Relaxed point defects in GeAl4O8 (P21/c)

Each is one defect in a periodic cell, named by the atoms that it adds and removes. Nearby atoms may have rearranged, and its site needn't be the most stable one. Unless it was free, the lattice is the bulk crystal's, which may come from another functional.

One interstitial Cl atom (Al32ClGe8O64, charge -1), loosely relaxed in r2SCAN:
105
Lattice="-5.5662 0 8.5899 -5.5651 0 -8.5924 -2.7831 -9.4124 4.2949" pbc="T T T"
Ge -6.957 -2.373 -6.438
O -5.442 -1.612 -5.452
O -6.989 -3.887 -5.271
Cl -8.013 -6.653 -4.461
Ge -8.363 -0.029 -4.267
Ge -8.372 -4.517 -4.182
Al -4.132 -2.348 -4.044
O -6.826 -0.732 -3.275
O -5.472 -3.192 -3.183
O -4.3 -0.723 -3.209
O -6.696 -5.249 -3.11
O -8.364 -3.056 -3.12
O -8.441 -8.228 -2.837
Al -6.945 -7.047 -2.422
Al -6.872 -2.338 -2.367
Al -2.808 -0.028 -2.364
Ge -9.762 -7.098 -2.104
Ge -9.74 -2.302 -2.118
Al -5.506 -4.684 -1.853
O -8.229 -6.34 -1.17
O -5.731 -6.39 -1.133
O -4.031 -3.945 -1.084
O -8.208 -1.605 -1.137
O -2.837 -1.45 -1.087
O -9.839 -8.629 -0.95
O -6.876 -8.537 -0.992
O -9.718 -3.859 -1.027
O -6.886 -3.772 -1.002
O -5.679 -1.599 -1.047
Al -8.333 -9.402 -0.279
Al -8.293 -4.704 -0.256
Al -4.175 -2.368 -0.217
Ge -11.134 -0.086 0.035
Al -6.933 -7.094 0.238
Al -6.935 -2.35 0.263
Al -2.815 -0.017 0.273
Al -2.833 -4.865 0.524
O -4.559 -5.56 0.783
O -9.583 -5.425 0.974
O -1.401 -0.887 1.006
O -9.589 -0.776 1.003
O -8.315 -7.96 1.094
O -11.18 -7.876 1.137
O -5.457 -7.819 1.1
O -7.13 -5.457 1.073
O -8.293 -3.255 1.114
O -11.155 -3.14 1.125
O -5.45 -3.058 1.122
O -4.212 -0.914 1.076
O -7.083 -0.717 1.072
O -2.92 -3.124 1.188
Al -9.722 -7.046 1.872
Al -5.651 -4.722 1.891
Al -9.711 -2.377 1.901
Al -5.589 -0.011 1.912
O -2.879 -5.806 2.124
Al -4.221 -7.057 2.335
Al -8.327 -9.382 2.386
Al -8.353 -4.701 2.383
Al -4.207 -2.342 2.429
O -10.987 -6.291 3.134
O -12.591 -8.728 3.231
O -6.837 -8.675 3.247
O -9.698 -8.494 3.241
O -8.462 -6.329 3.22
O -5.579 -6.147 3.215
O -6.836 -3.99 3.236
O -8.469 -1.628 3.225
O -2.747 -1.573 3.197
O -5.623 -1.45 3.214
O -4.305 -8.693 3.315
O -9.695 -3.793 3.252
O -4.302 -3.938 3.366
Al -11.115 -9.39 4.019
Al -6.97 -7.038 4.08
Al -11.087 -4.673 4.095
Al -6.983 -2.353 4.072
Al -9.72 -7.056 4.528
Al -5.615 -0.039 4.544
Al -5.603 -4.711 4.593
O -4.154 -0.809 5.322
O -11.117 -7.965 5.361
O -8.227 -7.788 5.387
O -7.005 -5.617 5.374
O -9.809 -5.434 5.383
O -8.207 -3.085 5.376
O -7.012 -0.916 5.36
O -5.695 -7.805 5.455
O -4.19 -5.412 5.453
O -5.682 -3.065 5.455
Al -8.348 -4.703 6.295
Al -11.128 -9.406 6.673
Al -6.988 -7.05 6.736
Al -6.997 -2.348 6.708
O -9.632 -8.695 7.501
O -5.509 -6.276 7.459
O -5.544 -1.586 7.49
O -7.092 -8.696 7.598
O -8.383 -6.167 7.557
O -7.052 -3.953 7.562
Al -9.811 -7.058 8.303
Ge -5.519 -4.636 8.499
O -6.703 -5.49 9.474
O -8.514 -7.87 9.689
Ge -6.974 -6.981 10.591

One interstitial Cl atom (Al32ClGe8O64, charge +1), loosely relaxed in r2SCAN:
105
Lattice="-5.5662 0 8.5899 -5.5651 0 -8.5924 -2.7831 -9.4124 4.2949" pbc="T T T"
O -5.451 -1.591 -5.462
O -6.944 -3.872 -5.347
Al -5.514 -0.019 -4.477
Al -4.14 -2.385 -4.042
O -8.119 -7.788 -3.546
O -6.828 -5.412 -3.325
O -5.506 -3.262 -3.197
O -8.366 -3.186 -3.183
O -6.833 -0.779 -3.215
O -4.295 -0.749 -3.236
Al -6.813 -7.041 -2.457
Al -6.912 -2.39 -2.387
Al -2.808 -0.03 -2.377
Cl -9.207 -8.221 -2.272
Al -5.51 -4.678 -1.904
Al -5.551 -0.007 -1.892
Ge -9.691 -6.125 -1.84
O -8.242 -1.68 -1.152
O -5.652 -6.322 -1.087
O -8.066 -6.142 -1.107
O -9.758 -4.119 -1.075
O -4.024 -3.981 -1.059
O -5.677 -1.629 -1.057
O -2.835 -1.463 -1.11
O -6.887 -8.472 -1.05
O -6.868 -3.78 -1.035
O -9.876 -8.667 -0.701
Al -8.302 -0.014 -0.283
Al -4.174 -2.343 -0.229
Al -8.214 -4.603 -0.13
Ge -11.18 -4.662 0.137
Al -6.892 -2.342 0.248
Al -6.883 -7.077 0.269
Al -2.816 -4.721 0.276
O -1.341 -0.904 0.901
O -4.219 -5.619 1.05
O -9.606 -5.444 1.014
O -9.612 -0.744 0.967
O -8.276 -7.955 1.096
O -11.204 -7.864 1.149
O -5.419 -7.8 1.094
O -7.061 -5.43 1.104
O -8.292 -3.242 1.101
O -11.13 -3.134 1.136
O -5.43 -3.091 1.085
O -4.224 -0.925 1.062
O -7.087 -0.737 1.068
O -2.901 -3.091 1.164
Al -9.718 -7.097 1.884
Al -5.559 -4.719 1.902
Al -9.695 -2.333 1.902
Al -5.59 -0.016 1.915
Ge -1.396 -2.327 2.139
Ge -12.524 -7.074 2.153
Al -4.205 -7.057 2.425
Al -8.324 -4.709 2.439
Al -4.205 -2.328 2.403
O -2.741 -6.22 3.133
O -12.514 -8.703 3.155
O -6.842 -8.709 3.183
O -9.694 -8.518 3.225
O -11.005 -6.332 3.152
O -8.472 -6.342 3.227
O -5.618 -6.146 3.194
O -6.837 -3.958 3.225
O -9.687 -3.791 3.244
O -8.481 -1.614 3.217
O -2.748 -1.564 3.184
O -5.624 -1.457 3.204
O -4.282 -8.709 3.291
O -4.296 -3.958 3.271
Al -11.084 -4.701 4.034
Al -6.985 -7.091 4.07
Al -6.985 -2.326 4.061
Ge -2.742 -4.65 4.181
Ge -2.862 -0.085 4.403
Al -9.72 -7.077 4.521
Al -5.66 -4.702 4.488
Al -5.622 -9.403 4.559
Al -5.626 -0.007 4.558
O -4.137 -5.432 5.176
O -4.198 -0.863 5.336
O -11.056 -7.987 5.366
O -8.314 -7.798 5.396
O -5.916 -7.82 5.352
O -6.997 -5.599 5.361
O -9.864 -5.436 5.362
O -8.211 -3.103 5.382
O -5.681 -3.127 5.449
O -6.998 -0.928 5.369
Al -8.358 -4.75 6.22
Ge -4.162 -2.41 6.391
Al -11.103 -9.388 6.676
Al -6.99 -7.122 6.668
Al -7.001 -2.378 6.712
O -9.626 -8.694 7.542
O -8.367 -6.165 7.509
O -5.489 -1.674 7.453
O -7.108 -8.711 7.626
O -5.639 -6.237 7.59
O -7.067 -3.969 7.643
Al -9.731 -7.05 8.359
Ge -5.512 -0.101 8.432
O -6.941 -5.486 9.678
O -8.478 -7.798 9.756

One interstitial Cl atom (Al32ClGe8O64, charge +3), loosely relaxed in r2SCAN:
105
Lattice="-5.5662 0 8.5899 -5.5651 0 -8.5924 -2.7831 -9.4124 4.2949" pbc="T T T"
Ge -6.968 -2.454 -6.3
O -5.438 -1.632 -5.427
O -6.978 -3.954 -5.27
Ge -8.346 -4.731 -4.269
Al -4.121 -2.365 -4.023
O -6.829 -5.437 -3.29
O -6.842 -0.71 -3.299
Cl -8.414 -9.408 -3.211
O -8.462 -7.685 -3.196
O -8.368 -3.161 -3.185
O -5.504 -3.249 -3.188
O -4.303 -0.723 -3.225
Al -6.868 -7.017 -2.374
Al -6.921 -2.345 -2.409
Ge -9.706 -2.496 -2.147
Ge -9.787 -6.946 -2.028
Al -5.533 -4.65 -1.886
O -8.24 -1.626 -1.182
O -6.915 -8.495 -1.088
O -8.22 -6.306 -1.123
O -5.708 -6.29 -1.077
O -5.684 -1.613 -1.082
O -2.806 -1.422 -1.083
O -9.76 -8.578 -1.027
O -4.024 -3.965 -1.034
O -9.772 -3.931 -0.991
O -6.909 -3.784 -1.046
Al -8.308 -9.395 -0.241
Al -8.295 -4.685 -0.226
Al -4.191 -2.32 -0.227
Al -8.286 -0.012 -0.249
Ge -11.104 -9.362 0.02
Ge -11.122 -4.681 0.06
Al -6.948 -7.057 0.249
Al -6.912 -2.379 0.249
Al -2.806 -4.702 0.297
O -5.426 -7.773 1.048
O -9.608 -5.425 1.017
O -8.289 -7.967 1.094
O -11.149 -7.821 1.122
O -4.2 -5.631 1.071
O -7.067 -5.438 1.084
O -8.269 -3.275 1.118
O -5.408 -3.081 1.095
O -4.186 -0.904 1.057
O -9.362 -0.846 1.069
O -1.508 -0.817 1.115
O -7.018 -0.733 1.052
O -11.177 -3.117 1.16
O -2.877 -3.078 1.218
Al -5.557 -0.016 1.82
Al -5.642 -9.394 1.887
Al -9.672 -7.061 1.89
Al -5.587 -4.701 1.925
Al -9.665 -2.423 1.934
Ge -12.418 -6.922 2.187
Al -8.337 -9.388 2.4
Al -4.231 -6.957 2.414
Al -8.303 -4.702 2.409
Al -4.185 -2.352 2.437
Al -8.283 -0.01 2.405
O -6.825 -8.655 3.229
O -4.312 -8.657 3.202
O -9.69 -8.496 3.245
O -10.962 -6.289 3.163
O -8.464 -6.325 3.228
O -2.73 -6.257 3.178
O -5.611 -6.142 3.228
O -6.813 -3.985 3.249
O -5.602 -1.448 3.205
O -12.475 -8.524 3.269
O -4.286 -3.984 3.326
O -9.665 -3.793 3.271
O -8.417 -1.612 3.31
O -2.762 -1.552 3.266
Al -6.985 -7.017 4.078
Al -11.065 -4.687 4.081
Al -6.941 -2.383 4.08
Al -5.582 -0.011 4.351
Al -5.639 -9.369 4.521
Al -9.711 -7.073 4.542
Al -5.59 -4.731 4.574
O -11.085 -7.968 5.394
O -8.205 -7.779 5.383
O -6.999 -5.607 5.385
O -4.135 -5.485 5.367
O -9.858 -5.436 5.391
O -8.191 -3.073 5.419
O -6.899 -0.819 5.448
O -4.244 -0.742 5.434
O -5.666 -7.77 5.462
O -5.687 -3.102 5.46
Al -8.371 -4.738 6.234
Al -6.99 -7.039 6.722
Al -7.025 -2.427 6.75
O -9.592 -8.654 7.516
O -8.393 -6.173 7.548
O -5.572 -6.229 7.534
O -5.509 -1.64 7.471
O -7.049 -8.681 7.598
O -7.076 -3.989 7.649
Al -9.823 -7.007 8.31
O -6.916 -5.471 9.657
O -8.402 -7.922 9.875
Ge -8.29 -9.371 11.176

One interstitial Cl atom (Al32ClGe8O64, atomic moments summing to 0.9 μB), loosely relaxed in r2SCAN:
105
Lattice="-5.5662 0 8.5899 -5.5651 0 -8.5924 -2.7831 -9.4124 4.2949" pbc="T T T"
Ge -6.951 -2.366 -6.434
O -5.432 -1.639 -5.439
O -7.012 -3.901 -5.283
Al -5.527 -0.016 -4.551
Ge -8.322 -0.059 -4.291
Ge -8.364 -4.443 -4.114
Al -4.132 -2.385 -4.035
O -6.801 -0.743 -3.275
O -6.806 -5.341 -3.2
O -5.511 -3.24 -3.196
O -4.286 -0.749 -3.202
O -8.344 -3.028 -3.05
O -8.401 -7.997 -3.03
Al -6.945 -7.079 -2.429
Al -2.803 -0.049 -2.363
Al -6.855 -2.329 -2.333
Ge -9.745 -7.078 -2.084
Ge -9.741 -2.309 -2.067
Al -5.518 -4.697 -1.872
O -5.763 -6.434 -1.217
O -4.001 -3.875 -1.163
O -8.238 -6.342 -1.137
O -8.196 -1.617 -1.096
O -2.811 -1.443 -1.062
O -9.781 -8.647 -1
O -6.902 -8.554 -1.025
O -9.762 -3.89 -0.991
O -6.877 -3.798 -0.997
O -5.668 -1.607 -1.035
Al -8.312 -4.702 -0.238
Al -4.163 -2.345 -0.208
Al -8.289 -0.001 -0.249
Ge -11.124 -4.706 0.01
Ge -11.112 -0.062 0.046
Al -6.94 -7.089 0.219
Al -6.915 -2.378 0.294
Al -2.798 -0.015 0.301
O -4.694 -5.456 0.393
Al -2.86 -4.777 0.386
O -9.609 -5.443 0.997
O -9.599 -0.766 1.017
O -8.277 -7.98 1.104
O -11.064 -7.912 1.093
O -5.426 -7.797 1.087
O -7.125 -5.468 1.09
O -8.289 -3.267 1.126
O -5.415 -3.069 1.148
O -4.204 -0.899 1.095
O -1.354 -0.833 1.052
O -7.07 -0.735 1.095
O -11.168 -3.181 1.156
O -2.912 -3.076 1.178
Al -9.647 -7.057 1.897
O -3.659 -5.465 1.95
Al -5.547 -4.774 1.874
Al -9.707 -2.391 1.91
Al -5.581 -0.017 1.93
Ge -12.412 -7.172 1.987
Al -8.301 -9.392 2.403
Al -4.283 -7.138 2.408
Al -8.293 -4.693 2.412
Al -8.338 -0.011 2.389
Al -4.206 -2.334 2.456
O -10.952 -6.343 3.135
O -12.536 -8.73 3.226
O -8.448 -6.332 3.234
O -5.619 -6.165 3.234
O -8.464 -1.638 3.235
O -2.728 -1.574 3.204
O -5.61 -1.431 3.239
O -6.811 -8.679 3.254
O -4.295 -8.715 3.335
O -9.667 -8.512 3.251
O -6.794 -3.981 3.254
O -9.681 -3.815 3.259
O -4.293 -3.816 3.536
Cl -2.527 -6.515 3.629
Al -6.974 -7.043 4.097
Al -11.096 -4.704 4.052
Al -6.964 -2.345 4.091
Al -9.713 -7.076 4.533
Al -5.588 -4.697 4.611
Al -5.592 -0.021 4.574
O -11.111 -7.988 5.348
O -4.128 -0.796 5.347
O -8.217 -7.794 5.399
O -6.99 -5.613 5.39
O -4.127 -5.473 5.405
O -9.847 -5.449 5.374
O -8.185 -3.086 5.382
O -6.989 -0.901 5.381
O -5.68 -7.794 5.483
O -5.691 -3.073 5.536
Al -8.359 -4.712 6.25
Al -6.978 -7.052 6.738
Al -6.986 -2.37 6.754
O -9.618 -8.698 7.518
O -5.522 -6.272 7.503
O -8.383 -6.168 7.522
O -5.537 -1.571 7.527
O -7.074 -8.683 7.633
O -7.078 -3.991 7.655
Al -9.817 -7.061 8.237
O -6.868 -5.563 9.625
O -8.475 -7.788 9.746

One interstitial Cl atom (Al32ClGe8O64, charge +2, atomic moments summing to 0.9 μB), loosely relaxed in r2SCAN:
105
Lattice="-5.5662 0 8.5899 -5.5651 0 -8.5924 -2.7831 -9.4124 4.2949" pbc="T T T"
Ge -6.969 -2.461 -6.333
O -5.439 -1.632 -5.439
O -6.98 -3.95 -5.275
Ge -8.343 -4.728 -4.264
Al -4.12 -2.36 -4.042
O -6.804 -5.404 -3.28
O -6.842 -0.708 -3.3
Cl -8.645 -9.288 -3.23
O -8.351 -7.522 -3.17
O -5.497 -3.235 -3.191
O -8.364 -3.148 -3.188
O -4.311 -0.72 -3.238
Al -6.835 -7.007 -2.371
Al -6.918 -2.339 -2.408
Ge -9.704 -2.486 -2.148
Ge -9.727 -6.924 -2.049
Al -5.534 -4.64 -1.897
O -8.236 -1.621 -1.177
O -6.908 -8.483 -1.075
O -8.202 -6.276 -1.075
O -5.697 -6.276 -1.079
O -5.684 -1.614 -1.085
O -2.841 -1.439 -1.117
O -9.769 -8.559 -1.008
O -4.028 -3.976 -1.041
O -9.763 -3.924 -0.99
O -6.906 -3.776 -1.046
Al -8.309 -9.395 -0.266
Al -8.289 -4.67 -0.211
Al -4.199 -2.336 -0.225
Al -8.302 -0.012 -0.213
Ge -11.107 -9.368 0.024
Ge -11.112 -4.693 0.055
Al -6.96 -7.049 0.247
Al -6.918 -2.366 0.248
Al -2.834 -0.011 0.245
Al -2.81 -4.716 0.292
O -5.436 -7.77 1.041
O -9.601 -5.43 1.027
O -1.53 -1.096 0.99
O -8.29 -7.966 1.102
O -11.152 -7.819 1.127
O -4.207 -5.641 1.063
O -7.06 -5.432 1.098
O -8.266 -3.274 1.12
O -5.423 -3.083 1.093
O -4.195 -0.918 1.064
O -9.344 -0.833 1.082
O -6.996 -0.731 1.056
O -11.157 -3.181 1.17
O -2.92 -3.134 1.224
Al -5.554 -0.016 1.841
Al -5.652 -9.397 1.88
Al -9.672 -7.064 1.892
Al -5.585 -4.697 1.928
Al -9.681 -2.388 1.898
Ge -12.421 -6.924 2.191
Al -8.34 -9.389 2.396
Al -4.237 -6.96 2.4
Al -8.309 -4.695 2.414
Al -4.183 -2.355 2.437
Al -8.303 -0.016 2.396
O -6.831 -8.67 3.234
O -4.359 -8.661 3.169
O -9.693 -8.498 3.249
O -10.961 -6.284 3.162
O -8.455 -6.328 3.235
O -2.739 -6.242 3.164
O -5.606 -6.144 3.232
O -5.595 -1.451 3.216
O -12.464 -8.505 3.282
O -6.815 -3.984 3.255
O -4.295 -3.983 3.325
O -9.663 -3.788 3.27
O -8.414 -1.611 3.315
O -2.764 -1.549 3.262
Al -6.968 -7.038 4.08
Al -11.061 -4.678 4.076
Al -6.945 -2.376 4.085
Al -5.586 -0.018 4.38
Al -9.695 -7.075 4.542
Al -5.594 -4.721 4.572
O -11.052 -7.953 5.405
O -8.189 -7.784 5.389
O -6.988 -5.616 5.386
O -9.846 -5.433 5.383
O -4.143 -5.438 5.375
O -8.193 -3.084 5.413
O -6.912 -0.834 5.443
O -4.238 -0.74 5.445
O -5.641 -7.793 5.458
O -5.69 -3.097 5.461
Al -8.366 -4.743 6.232
Al -6.965 -7.045 6.723
Al -7.031 -2.423 6.747
O -9.593 -8.662 7.525
O -8.388 -6.182 7.545
O -5.544 -6.23 7.519
O -5.508 -1.645 7.468
O -7.053 -8.68 7.608
O -7.079 -3.992 7.645
Al -9.829 -7.014 8.3
O -6.916 -5.491 9.641
O -8.407 -7.935 9.894
Ge -8.299 -9.357 11.262
